Relaxed surfaces of SbSSc2 (R-3m)

Miller indices refer to the conventional cell with roughly a = 3.9 Å, c = 19.1 Å. A slab's termination, or an adsorbate's site, needn't be the most stable one. Unless it was free, the lattice is the bulk crystal's, which may come from another functional.

A (10-14) slab (6 S, 6 Sb and 12 Sc atoms), relaxed in r2SCAN+rVV10:
24
Lattice="3.8699 0 0 0 7.8854 0 0 0 28.9257" pbc="T T F"
Sb 1.935 2.141 7.229
S 1.935 6.123 7.574
Sc 0 4.25 7.665
Sc 0 0.085 7.804
Sc 1.935 6.272 10.231
S 0 0.177 10.332
Sc 1.935 1.96 10.293
Sb 0 4.108 10.4
Sc 0 0.256 12.929
S 1.935 2.065 13.038
Sb 1.935 6.005 13.11
Sc 0 3.873 13.23
Sc 1.935 2.113 15.696
Sb 0 7.866 15.816
S 0 3.921 15.888
Sc 1.935 5.73 15.997
Sb 1.935 1.878 18.525
Sc 0 4.026 18.633
S 1.935 5.81 18.594
Sc 0 7.6 18.695
Sc 1.935 5.901 21.122
Sc 1.935 1.736 21.26
S 0 7.749 21.351
Sb 0 3.845 21.697
